Relaxed structures from a DFT study of NiCp2 adsorbed on bare C54-TiSi2(001)

They can include metastable forms and reference structures, such as a clean host or a free molecule. Learned potentials proposed many of the starting structures, and made any amorphous part.

A slab (10 C, 10 H, 1 Ni, 64 Si and 32 Ti atoms), relaxed in r2SCAN+rVV10 with the first 48 atoms held:
117
Lattice="12.5473 0 0 -1.763 12.492 0 0 0 27" pbc="T T F"
Si 4.962 0.254 5
Ti 2.242 0.781 5
Si 12.07 1.307 5
Si 9.447 1.816 5
Ti 6.727 2.342 5
Si 4.008 2.869 5
Si 1.384 3.377 5
Ti 11.212 3.904 5
Si 8.493 4.43 5
Si 5.869 4.939 5
Ti 3.15 5.465 5
Si 0.43 5.992 5
Si 10.354 6.5 5
Ti 7.635 7.027 5
Si 4.915 7.553 5
Si 2.292 8.062 5
Ti -0.428 8.588 5
Si 9.4 9.115 5
Si 6.776 9.623 5
Ti 4.057 10.15 5
Si 1.337 10.676 5
Si -1.286 11.184 5
Ti 8.542 11.711 5
Si 5.822 12.238 5
Ti 0 0 7.127
Si 9.828 0.527 7.127
Si 7.204 1.035 7.127
Ti 4.485 1.562 7.127
Si 1.765 2.088 7.127
Si 11.689 2.596 7.127
Ti 8.97 3.123 7.127
Si 6.25 3.65 7.127
Si 3.627 4.158 7.127
Ti 0.907 4.684 7.127
Si 10.735 5.211 7.127
Si 8.112 5.719 7.127
Ti 5.392 6.246 7.127
Si 2.673 6.773 7.127
Si 0.049 7.281 7.127
Ti 9.877 7.808 7.127
Si 7.157 8.334 7.127
Si 4.534 8.842 7.127
Ti 1.815 9.369 7.127
Si -0.905 9.896 7.127
Si 9.019 10.404 7.127
Ti 6.299 10.931 7.127
Si 3.58 11.457 7.127
Si 0.956 11.965 7.127
Ti 10.733 1.572 9.236
Ti 7.181 4.692 9.239
Si 1.817 5.742 9.241
Ti 3.6 7.813 9.226
Si 7.196 11.993 9.25
Ti 6.287 0.004 9.338
Si 3.579 0.427 9.349
Si 0.971 1.015 9.311
Si 8.033 2.141 9.28
Si 5.377 2.631 9.254
Ti 2.719 3.106 9.329
Si -0.01 3.609 9.263
Si 9.92 4.116 9.291
Si 4.452 5.264 9.282
Ti 11.663 6.252 9.326
Si 8.966 6.735 9.254
Si 6.334 7.236 9.283
Si 0.881 8.373 9.275
Si 10.776 8.864 9.257
Ti 8.084 9.373 9.348
Si 5.367 9.877 9.255
Ti -0.01 10.932 9.292
Si 9.824 11.521 9.273
Si 2.727 10.421 9.378
Si 2.207 4.615 11.321
Si 11.137 0.353 11.434
Ti 8.461 0.828 11.362
Si 5.914 1.619 11.392
Si 3.416 1.709 11.407
Si 10.317 2.768 11.437
Ti 4.909 3.987 11.374
Si -0.345 4.784 11.356
Ti 9.515 5.426 11.396
Si 6.788 5.901 11.449
Si 4.021 6.607 11.439
Ti 1.286 7.023 11.374
Si 8.606 7.832 11.386
Si 11.138 7.759 11.395
Ti 5.916 8.549 11.369
Si 3.174 8.941 11.444
Si 0.579 9.568 11.395
Ti 10.186 10.174 11.354
Si 7.522 10.883 11.391
Si 4.993 10.982 11.361
Si -0.677 12.221 11.426
Ti 0.501 2.34 11.476
Si 7.636 3.551 11.482
Ti 2.325 11.503 12.028
Ni 2.056 0.967 12.982
H 0.23 3.052 13.418
C 0.899 2.33 13.933
C 3.704 11.438 14.045
H 3.223 9.262 14.082
C 2.874 10.281 14.052
C 1.531 10.698 14.134
H 4.784 11.442 14.069
C 4.638 0.076 14.159
H 4.955 1.105 14.221
H 2.728 3.626 14.174
C 1.523 12.123 14.19
H 0.667 10.065 14.258
H 2.438 0.188 14.615
C 2.095 2.849 14.581
H 11.91 0.908 14.747
C 0.293 1.435 14.904
C 2.181 2.296 15.855
C 1.075 1.432 16.051
H 2.98 2.466 16.563
H 0.898 0.83 16.932

A slab (10 C, 10 H, 1 Ni, 64 Si and 32 Ti atoms), relaxed in r2SCAN+rVV10 with the first 48 atoms held:
117
Lattice="12.5473 0 0 -1.763 12.492 0 0 0 27" pbc="T T F"
Si 4.962 0.254 5
Ti 2.242 0.781 5
Si 12.07 1.307 5
Si 9.447 1.816 5
Ti 6.727 2.342 5
Si 4.008 2.869 5
Si 1.384 3.377 5
Ti 11.212 3.904 5
Si 8.493 4.43 5
Si 5.869 4.939 5
Ti 3.15 5.465 5
Si 0.43 5.992 5
Si 10.354 6.5 5
Ti 7.635 7.027 5
Si 4.915 7.553 5
Si 2.292 8.062 5
Ti -0.428 8.588 5
Si 9.4 9.115 5
Si 6.776 9.623 5
Ti 4.057 10.15 5
Si 1.337 10.676 5
Si -1.286 11.184 5
Ti 8.542 11.711 5
Si 5.822 12.238 5
Ti 0 0 7.127
Si 9.828 0.527 7.127
Si 7.204 1.035 7.127
Ti 4.485 1.562 7.127
Si 1.765 2.088 7.127
Si 11.689 2.596 7.127
Ti 8.97 3.123 7.127
Si 6.25 3.65 7.127
Si 3.627 4.158 7.127
Ti 0.907 4.684 7.127
Si 10.735 5.211 7.127
Si 8.112 5.719 7.127
Ti 5.392 6.246 7.127
Si 2.673 6.773 7.127
Si 0.049 7.281 7.127
Ti 9.877 7.808 7.127
Si 7.157 8.334 7.127
Si 4.534 8.842 7.127
Ti 1.815 9.369 7.127
Si -0.905 9.896 7.127
Si 9.019 10.404 7.127
Ti 6.299 10.931 7.127
Si 3.58 11.457 7.127
Si 0.956 11.965 7.127
Si 8.056 2.061 9.245
Ti 11.641 6.258 9.238
Si 6.275 7.335 9.244
Ti 3.598 7.818 9.246
Ti 0.031 10.914 9.241
Ti 4.515 12.488 9.239
Si 3.57 0.498 9.257
Si 0.954 0.999 9.312
Ti 10.783 1.556 9.349
Si -0.022 3.697 9.316
Si 9.882 4.167 9.255
Ti 7.182 4.689 9.336
Si 1.845 5.753 9.262
Si 8.916 6.818 9.271
Si 0.855 8.361 9.278
Si 10.826 8.823 9.282
Ti 8.088 9.368 9.255
Si 5.351 9.924 9.275
Si 2.762 10.382 9.276
Si 9.874 11.405 9.258
Si 7.259 11.919 9.277
Si 5.393 2.607 9.417
Ti 2.676 3.132 9.378
Si 4.456 5.197 9.403
Si 7.666 3.148 11.343
Si 6.617 6.219 11.33
Si 11.35 0.044 11.375
Ti 8.601 0.745 11.367
Si 3.377 1.596 11.408
Ti 0.419 2.328 11.443
Si 10.24 3.063 11.397
Si 2.042 4.692 11.424
Si -0.522 5.046 11.445
Ti 9.344 5.49 11.351
Ti 1.29 7.09 11.412
Si 11.139 7.464 11.414
Si 8.527 8.096 11.434
Ti 5.792 8.645 11.409
Si 3.104 9.084 11.393
Si 0.527 9.687 11.414
Ti 10.368 10.085 11.423
Si 7.647 10.635 11.424
Si 5.021 11.247 11.391
Ti 2.322 11.669 11.408
Si -0.37 12.167 11.42
Si 5.926 1.15 11.488
Si 4.016 6.589 11.455
Ti 5.122 3.996 11.936
Ni 2.478 3.041 12.807
H -0.102 2.05 13.406
C 0.853 2.419 13.856
H 7.483 3.368 14.017
C 6.454 3.691 13.967
C 4.6 5.04 14.034
C 6.007 5.043 13.957
H 6.641 5.915 14.004
C 5.323 2.858 14.06
C 4.161 3.683 14.078
H 3.963 5.904 14.131
H 5.326 1.783 14.151
H 1.789 0.424 14.342
H 3.205 3.38 14.521
H 0.185 4.491 14.455
C 1.564 1.43 14.667
C 0.707 3.585 14.73
C 1.839 1.984 15.899
C 1.31 3.31 15.938
H 2.397 1.509 16.694
H 1.407 3.997 16.767

A slab (10 C, 10 H, 1 Ni, 64 Si and 32 Ti atoms), relaxed in rev-vdW-DF2 with the first 48 atoms held:
117
Lattice="12.6175 0 0 -1.7729 12.5619 0 0 0 27.1512" pbc="T T F"
Si 4.99 0.255 5.028
Ti 2.255 0.785 5.028
Si 12.138 1.314 5.028
Si 9.5 1.826 5.028
Ti 6.765 2.355 5.028
Si 4.03 2.885 5.028
Si 1.392 3.396 5.028
Ti 11.275 3.926 5.028
Si 8.541 4.455 5.028
Si 5.902 4.967 5.028
Ti 3.168 5.496 5.028
Si 0.432 6.026 5.028
Si 10.412 6.536 5.028
Ti 7.678 7.066 5.028
Si 4.942 7.595 5.028
Si 2.305 8.107 5.028
Ti -0.43 8.636 5.028
Si 9.453 9.166 5.028
Si 6.814 9.677 5.028
Ti 4.08 10.207 5.028
Si 1.344 10.736 5.028
Si -1.293 11.247 5.028
Ti 8.59 11.777 5.028
Si 5.855 12.306 5.028
Ti 0 0 7.167
Si 9.883 0.53 7.167
Si 7.244 1.041 7.167
Ti 4.51 1.571 7.167
Si 1.775 2.1 7.167
Si 11.755 2.611 7.167
Ti 9.02 3.141 7.167
Si 6.285 3.67 7.167
Si 3.647 4.181 7.167
Ti 0.912 4.71 7.167
Si 10.795 5.24 7.167
Si 8.157 5.751 7.167
Ti 5.422 6.281 7.167
Si 2.688 6.811 7.167
Si 0.049 7.322 7.167
Ti 9.932 7.852 7.167
Si 7.197 8.381 7.167
Si 4.559 8.892 7.167
Ti 1.825 9.421 7.167
Si -0.91 9.951 7.167
Si 9.069 10.462 7.167
Ti 6.334 10.992 7.167
Si 3.6 11.521 7.167
Si 0.961 12.032 7.167
Ti 10.794 1.58 9.33
Si 8.083 2.159 9.322
Si 5.399 2.64 9.304
Si -0.01 3.648 9.322
Si 9.955 4.175 9.32
Ti 7.21 4.721 9.293
Si 4.479 5.287 9.33
Si 1.825 5.762 9.306
Si 9.009 6.791 9.304
Si 6.36 7.28 9.334
Ti 3.615 7.853 9.287
Si 0.894 8.418 9.332
Si 10.851 8.901 9.305
Si 5.409 9.923 9.299
Ti 0.008 10.987 9.338
Si 9.901 11.546 9.299
Si 7.236 12.036 9.307
Ti 6.334 -0.001 9.379
Si 3.609 0.45 9.42
Si 0.966 1.018 9.357
Ti 2.719 3.127 9.36
Ti -0.886 6.287 9.37
Ti 8.131 9.427 9.383
Si 2.749 10.479 9.431
Si 11.228 0.177 11.431
Ti 8.524 0.833 11.395
Si 5.883 1.55 11.437
Si 10.283 2.936 11.445
Ti 4.939 3.992 11.435
Si 2.216 4.595 11.413
Si -0.367 4.832 11.446
Ti 1.318 7.068 11.435
Si 11.215 7.763 11.446
Si 8.641 7.936 11.438
Ti 5.936 8.595 11.431
Ti 10.278 10.202 11.412
Si 5.014 11.044 11.41
Si 3.371 1.804 11.483
Ti 0.467 2.34 11.513
Si 7.664 3.546 11.538
Ti 9.534 5.493 11.452
Si 6.807 5.936 11.516
Si 4.07 6.618 11.494
Si 3.202 9.007 11.527
Si 0.621 9.65 11.479
Si 7.569 10.905 11.48
Si -0.627 12.259 11.471
Ti 2.387 11.679 12.059
Ni 2.017 0.993 13.047
H -0.117 2.794 13.465
C 0.663 2.183 13.991
C 3.821 11.514 14.037
C 4.893 0.178 14.112
C 2.867 10.455 14.115
H 4.903 11.397 14.057
H 5.33 1.172 14.163
H 3.102 9.395 14.158
C 1.578 11.023 14.23
C 1.725 12.448 14.217
H 0.645 10.489 14.39
H 12.039 0.362 14.509
H 2.115 3.828 14.543
H 2.776 0.589 14.686
C 0.198 1.064 14.808
C 1.614 2.906 14.832
C 0.837 1.125 16.046
C 1.708 2.252 16.058
H 0.721 0.407 16.855
H 2.368 2.532 16.877

A slab (10 C, 10 H, 1 Ni, 64 Si and 32 Ti atoms), relaxed in vdW-DF2 with the first 48 atoms held:
117
Lattice="12.8861 0 0 -1.8106 12.8293 0 0 0 27.729" pbc="T T F"
Si 5.096 0.261 5.135
Ti 2.303 0.802 5.135
Si 12.396 1.342 5.135
Si 9.702 1.865 5.135
Ti 6.909 2.405 5.135
Si 4.116 2.946 5.135
Si 1.421 3.468 5.135
Ti 11.515 4.009 5.135
Si 8.722 4.55 5.135
Si 6.028 5.072 5.135
Ti 3.235 5.613 5.135
Si 0.442 6.154 5.135
Si 10.634 6.676 5.135
Ti 7.841 7.217 5.135
Si 5.048 7.757 5.135
Si 2.354 8.28 5.135
Ti -0.44 8.82 5.135
Si 9.654 9.361 5.135
Si 6.959 9.883 5.135
Ti 4.166 10.424 5.135
Si 1.373 10.964 5.135
Si -1.321 11.486 5.135
Ti 8.773 12.027 5.135
Si 5.979 12.568 5.135
Ti 0 0 7.319
Si 10.093 0.541 7.319
Si 7.399 1.063 7.319
Ti 4.606 1.604 7.319
Si 1.813 2.144 7.319
Si 12.005 2.666 7.319
Ti 9.212 3.207 7.319
Si 6.419 3.749 7.319
Si 3.725 4.27 7.319
Ti 0.931 4.811 7.319
Si 11.025 5.352 7.319
Si 8.331 5.873 7.319
Ti 5.538 6.415 7.319
Si 2.745 6.956 7.319
Si 0.05 7.478 7.319
Ti 10.144 8.019 7.319
Si 7.35 8.559 7.319
Si 4.656 9.081 7.319
Ti 1.864 9.622 7.319
Si -0.929 10.163 7.319
Si 9.262 10.685 7.319
Ti 6.469 11.226 7.319
Si 3.677 11.766 7.319
Si 0.982 12.288 7.319
Ti 6.448 0.001 9.521
Ti 11.03 1.607 9.547
Si 8.345 2.135 9.48
Si 5.469 2.722 9.452
Si 10.146 4.275 9.488
Si 4.573 5.446 9.508
Si 1.829 5.863 9.476
Ti -0.897 6.442 9.541
Si 9.167 6.922 9.544
Si 6.535 7.421 9.517
Ti 3.675 8.044 9.454
Si 0.938 8.652 9.544
Si 11.079 9.073 9.468
Si 5.487 10.201 9.488
Ti -0.011 11.232 9.483
Si 10.107 11.838 9.473
Si 7.416 12.253 9.472
Si 3.693 0.446 9.597
Si 1.031 1.024 9.603
Ti 2.812 3.17 9.571
Si -0.043 3.719 9.554
Ti 7.355 4.811 9.623
Ti 8.327 9.59 9.581
Si 2.768 10.786 9.64
Si 6.794 2.279 11.491
Ti 10.49 10.42 11.529
Ti 8.827 0.775 11.58
Ti 4.923 4.054 11.592
Si 2.18 4.729 11.607
Ti 9.889 5.563 11.64
Ti 1.337 7.212 11.597
Ti 6.05 8.864 11.57
Si 3.867 1.573 11.745
Si -0.315 4.938 11.7
Si 3.991 6.762 11.739
Si 11.548 8.027 11.686
Si 3.325 9.261 11.691
Si 0.421 9.868 11.728
Si 7.683 11.086 11.654
Si 5.125 11.382 11.652
Si -0.615 12.483 11.722
Si 11.547 0.081 11.78
Ti 0.518 2.398 11.793
Si 9.042 8.03 11.779
Si 6.388 6.34 11.875
Si 10.825 2.248 12.238
Si 7.602 4.412 12.453
Ti 2.262 11.571 12.614
Ni 2.197 0.987 13.215
H 0.51 3.18 13.822
C 1.149 2.446 14.342
H 3.045 3.685 14.535
C 3.732 11.511 14.636
H 4.809 11.492 14.582
H 3.197 9.339 14.657
C 2.875 10.367 14.666
H 5.088 0.86 14.789
C 1.535 10.823 14.801
C 2.928 12.669 14.765
H 0.66 10.206 14.924
C 1.566 12.251 14.862
C 2.361 2.983 14.99
H 2.533 0.036 15.149
H 12.411 1.167 15.269
C 0.48 1.657 15.391
C 2.426 2.494 16.285
C 1.263 1.679 16.531
H 3.22 2.68 16.993
H 1.054 1.158 17.455

A slab (10 C, 10 H, 1 Ni, 64 Si and 32 Ti atoms), relaxed in optB88-vdW with the first 48 atoms held:
117
Lattice="12.6778 0 0 -1.7814 12.6219 0 0 0 27.2808" pbc="T T F"
Si 5.014 0.257 5.052
Ti 2.265 0.789 5.052
Si 12.195 1.321 5.052
Si 9.545 1.835 5.052
Ti 6.797 2.366 5.052
Si 4.05 2.899 5.052
Si 1.398 3.412 5.052
Ti 11.329 3.945 5.052
Si 8.581 4.476 5.052
Si 5.93 4.99 5.052
Ti 3.183 5.522 5.052
Si 0.434 6.054 5.052
Si 10.462 6.568 5.052
Ti 7.714 7.1 5.052
Si 4.966 7.632 5.052
Si 2.316 8.146 5.052
Ti -0.433 8.677 5.052
Si 9.498 9.21 5.052
Si 6.847 9.723 5.052
Ti 4.099 10.256 5.052
Si 1.351 10.787 5.052
Si -1.299 11.3 5.052
Ti 8.631 11.833 5.052
Si 5.883 12.365 5.052
Ti 0 0 7.201
Si 9.93 0.532 7.201
Si 7.279 1.046 7.201
Ti 4.532 1.578 7.201
Si 1.783 2.11 7.201
Si 11.811 2.623 7.201
Ti 9.063 3.156 7.201
Si 6.315 3.688 7.201
Si 3.665 4.201 7.201
Ti 0.916 4.733 7.201
Si 10.847 5.265 7.201
Si 8.196 5.779 7.201
Ti 5.448 6.311 7.201
Si 2.701 6.843 7.201
Si 0.049 7.357 7.201
Ti 9.98 7.889 7.201
Si 7.231 8.421 7.201
Si 4.581 8.934 7.201
Ti 1.834 9.466 7.201
Si -0.914 9.999 7.201
Si 9.113 10.512 7.201
Ti 6.364 11.045 7.201
Si 3.617 11.576 7.201
Si 0.966 12.089 7.201
Ti 10.861 1.589 9.317
Si 8.213 2.076 9.334
Si 5.355 2.699 9.313
Si -0.001 3.655 9.343
Si 1.804 5.794 9.336
Si 6.383 7.337 9.338
Ti 3.607 7.91 9.307
Si 10.868 8.975 9.346
Si 5.395 10.024 9.321
Si 9.944 11.647 9.347
Si 7.279 12.075 9.331
Ti 6.327 0.014 9.396
Si 1.013 1.01 9.394
Ti 2.743 3.151 9.419
Si 9.986 4.139 9.443
Si 4.493 5.35 9.367
Ti 11.766 6.333 9.426
Si 9.038 6.821 9.37
Si 0.883 8.475 9.373
Ti 8.167 9.463 9.415
Ti 0.001 11.042 9.362
Si 3.636 0.438 9.48
Ti 7.247 4.73 9.46
Si 2.727 10.56 9.474
Si 6.632 2.131 11.276
Si 2.169 4.655 11.436
Ti 5.884 8.712 11.419
Ti 10.289 10.332 11.435
Si 4.994 11.18 11.43
Si 11.412 0.41 11.51
Ti 8.737 0.747 11.466
Si 3.64 1.72 11.532
Ti 0.59 2.368 11.538
Ti 4.904 4.045 11.473
Si -0.401 4.779 11.455
Ti 9.624 5.529 11.51
Ti 1.279 7.096 11.458
Si 11.266 7.918 11.518
Si 8.683 7.972 11.519
Si 3.184 9.069 11.534
Si 0.565 9.682 11.542
Si 7.539 10.874 11.478
Si -0.6 12.323 11.508
Si 10.446 2.789 11.608
Si 6.521 6.244 11.552
Si 3.98 6.677 11.554
Si 7.509 4.211 12.203
Ti 2.251 11.635 12.171
Ni 2.118 0.982 13.044
H 0.192 3.002 13.482
C 0.898 2.316 14.011
H 4.846 11.517 14.105
C 3.763 11.565 14.128
C 4.774 0.118 14.225
H 5.146 1.136 14.216
C 2.883 10.444 14.215
H 3.188 9.406 14.253
C 1.621 12.358 14.347
H 2.589 3.771 14.416
C 1.562 10.927 14.352
H 0.672 10.336 14.531
H 12.086 0.763 14.708
H 2.606 0.368 14.774
C 1.966 2.961 14.783
C 0.277 1.369 14.942
C 1.992 2.407 16.052
C 0.951 1.43 16.151
H 2.704 2.648 16.835
H 0.747 0.816 17.022

The free adsorbate (10 C, 10 H and 1 Ni atoms, net moment 2 μB), relaxed in optB88-vdW:
21
pbc="F F F"
Ni 0 0 0
C 2.015 0.731 -0.425
C 2.092 -0.297 0.559
C 1.59 -1.499 -0.019
C 1.202 -1.215 -1.361
C 1.465 0.164 -1.612
H 2.309 1.765 -0.291
H 2.454 -0.181 1.574
H 1.504 -2.457 0.479
H 0.771 -1.919 -2.062
H 1.268 0.691 -2.538
C -2.143 -0.367 -0.22
C -1.879 1.012 -0.468
C -1.33 1.577 0.72
C -1.254 0.547 1.703
C -1.757 -0.654 1.122
H -2.552 -1.075 -0.93
H -2.052 1.535 -1.401
H -1.012 2.604 0.849
H -0.869 0.655 2.71
H -1.821 -1.619 1.61

A slab (64 Si and 32 Ti atoms), relaxed in vdW-DF2 with the first 48 atoms held:
96
Lattice="12.8861 0 0 -1.8106 12.8293 0 0 0 27.729" pbc="T T F"
Si 5.096 0.261 5.135
Ti 2.303 0.802 5.135
Si 12.396 1.342 5.135
Si 9.702 1.865 5.135
Ti 6.909 2.405 5.135
Si 4.116 2.946 5.135
Si 1.421 3.468 5.135
Ti 11.515 4.009 5.135
Si 8.722 4.55 5.135
Si 6.028 5.072 5.135
Ti 3.235 5.613 5.135
Si 0.442 6.154 5.135
Si 10.634 6.676 5.135
Ti 7.841 7.217 5.135
Si 5.048 7.757 5.135
Si 2.354 8.28 5.135
Ti -0.44 8.82 5.135
Si 9.654 9.361 5.135
Si 6.959 9.883 5.135
Ti 4.166 10.424 5.135
Si 1.373 10.964 5.135
Si -1.321 11.486 5.135
Ti 8.773 12.027 5.135
Si 5.979 12.568 5.135
Ti 0 0 7.319
Si 10.093 0.541 7.319
Si 7.399 1.063 7.319
Ti 4.606 1.604 7.319
Si 1.813 2.144 7.319
Si 12.005 2.666 7.319
Ti 9.212 3.207 7.319
Si 6.419 3.749 7.319
Si 3.725 4.27 7.319
Ti 0.931 4.811 7.319
Si 11.025 5.352 7.319
Si 8.331 5.873 7.319
Ti 5.538 6.415 7.319
Si 2.745 6.956 7.319
Si 0.05 7.478 7.319
Ti 10.144 8.019 7.319
Si 7.35 8.559 7.319
Si 4.656 9.081 7.319
Ti 1.864 9.622 7.319
Si -0.929 10.163 7.319
Si 9.262 10.685 7.319
Ti 6.469 11.226 7.319
Si 3.677 11.766 7.319
Si 0.982 12.288 7.319
Si 10.107 4.309 9.402
Si 4.585 5.383 9.405
Ti 6.382 0.038 9.545
Ti 10.999 1.631 9.543
Si 8.291 2.139 9.482
Si 5.443 2.775 9.468
Ti 2.788 3.147 9.538
Si -0.076 3.826 9.508
Si 1.908 5.767 9.509
Ti 11.955 6.468 9.532
Ti 3.737 8.027 9.545
Si 1.045 8.504 9.483
Si 11.034 9.118 9.466
Si 5.515 10.223 9.48
Si 2.783 10.621 9.548
Si 10.101 11.864 9.498
Si 7.405 12.234 9.489
Si 3.599 0.566 9.572
Si 1 1.044 9.585
Ti 7.343 4.801 9.611
Si 9.16 6.907 9.602
Si 6.624 7.454 9.552
Ti 8.37 9.582 9.559
Ti 0.003 11.209 9.646
Si 6.865 2.525 11.501
Si -0.384 8.71 11.472
Ti 8.716 0.75 11.578
Ti 0.21 2.486 11.62
Ti 4.8 4.292 11.621
Ti 9.96 5.288 11.639
Ti 1.644 7.108 11.593
Ti 6.097 8.942 11.572
Ti 10.564 10.515 11.609
Si 7.742 11.067 11.643
Si 5.17 11.409 11.631
Si 4.422 1.719 11.728
Si 2.075 4.449 11.716
Si -0.224 5.156 11.724
Si 9.982 7.936 11.736
Ti 2.333 11.945 11.666
Si 11.432 0.157 11.773
Si 6.435 6.463 11.831
Si 3.445 9.525 11.835
Si 1.083 0.034 11.878
Si 4.135 7.295 12.232
Si 10.607 2.297 12.268
Si 7.552 4.598 12.604
Si 0.165 10.854 12.593

A slab (64 Si and 32 Ti atoms), relaxed in optB88-vdW with the first 48 atoms held:
96
Lattice="12.6778 0 0 -1.7814 12.6219 0 0 0 27.2808" pbc="T T F"
Si 5.014 0.257 5.052
Ti 2.265 0.789 5.052
Si 12.195 1.321 5.052
Si 9.545 1.835 5.052
Ti 6.797 2.366 5.052
Si 4.05 2.899 5.052
Si 1.398 3.412 5.052
Ti 11.329 3.945 5.052
Si 8.581 4.476 5.052
Si 5.93 4.99 5.052
Ti 3.183 5.522 5.052
Si 0.434 6.054 5.052
Si 10.462 6.568 5.052
Ti 7.714 7.1 5.052
Si 4.966 7.632 5.052
Si 2.316 8.146 5.052
Ti -0.433 8.677 5.052
Si 9.498 9.21 5.052
Si 6.847 9.723 5.052
Ti 4.099 10.256 5.052
Si 1.351 10.787 5.052
Si -1.299 11.3 5.052
Ti 8.631 11.833 5.052
Si 5.883 12.365 5.052
Ti 0 0 7.201
Si 9.93 0.532 7.201
Si 7.279 1.046 7.201
Ti 4.532 1.578 7.201
Si 1.783 2.11 7.201
Si 11.811 2.623 7.201
Ti 9.063 3.156 7.201
Si 6.315 3.688 7.201
Si 3.665 4.201 7.201
Ti 0.916 4.733 7.201
Si 10.847 5.265 7.201
Si 8.196 5.779 7.201
Ti 5.448 6.311 7.201
Si 2.701 6.843 7.201
Si 0.049 7.357 7.201
Ti 9.98 7.889 7.201
Si 7.231 8.421 7.201
Si 4.581 8.934 7.201
Ti 1.834 9.466 7.201
Si -0.914 9.999 7.201
Si 9.113 10.512 7.201
Ti 6.364 11.045 7.201
Si 3.617 11.576 7.201
Si 0.966 12.089 7.201
Ti 10.888 1.569 9.336
Si 8.24 2.07 9.33
Si 5.349 2.699 9.325
Si 0.013 3.663 9.336
Si 6.387 7.333 9.342
Ti 3.614 7.905 9.319
Si 10.87 8.976 9.347
Si 5.41 10.033 9.343
Ti 0.036 11.049 9.333
Si 7.292 12.08 9.335
Ti 6.32 0.018 9.41
Si 3.617 0.51 9.397
Si 0.984 0.981 9.363
Si 9.994 4.129 9.437
Si 4.482 5.357 9.378
Si 1.813 5.807 9.358
Ti 11.772 6.32 9.431
Si 9.049 6.817 9.372
Si 0.868 8.478 9.384
Ti 8.166 9.455 9.417
Si 2.757 10.486 9.388
Si 9.958 11.636 9.351
Ti 2.733 3.154 9.458
Ti 7.253 4.72 9.47
Si 6.696 2.183 11.243
Ti 0.651 2.349 11.427
Ti 5.909 8.715 11.431
Ti 10.279 10.332 11.444
Ti 8.777 0.761 11.476
Si 3.705 1.671 11.528
Ti 4.897 4.056 11.501
Si -0.407 4.724 11.49
Si 2.118 4.684 11.507
Ti 9.644 5.509 11.498
Ti 1.276 7.15 11.471
Si 11.283 7.916 11.511
Si 8.712 7.966 11.524
Si 7.529 10.882 11.475
Si 5.008 11.196 11.48
Ti 2.196 11.694 11.535
Si 11.524 0.424 11.561
Si 6.547 6.245 11.551
Si 4.002 6.702 11.575
Si 3.201 9.083 11.559
Si 0.309 9.876 11.621
Si -0.465 12.308 11.557
Si 10.574 2.727 11.685
Si 7.513 4.227 12.242
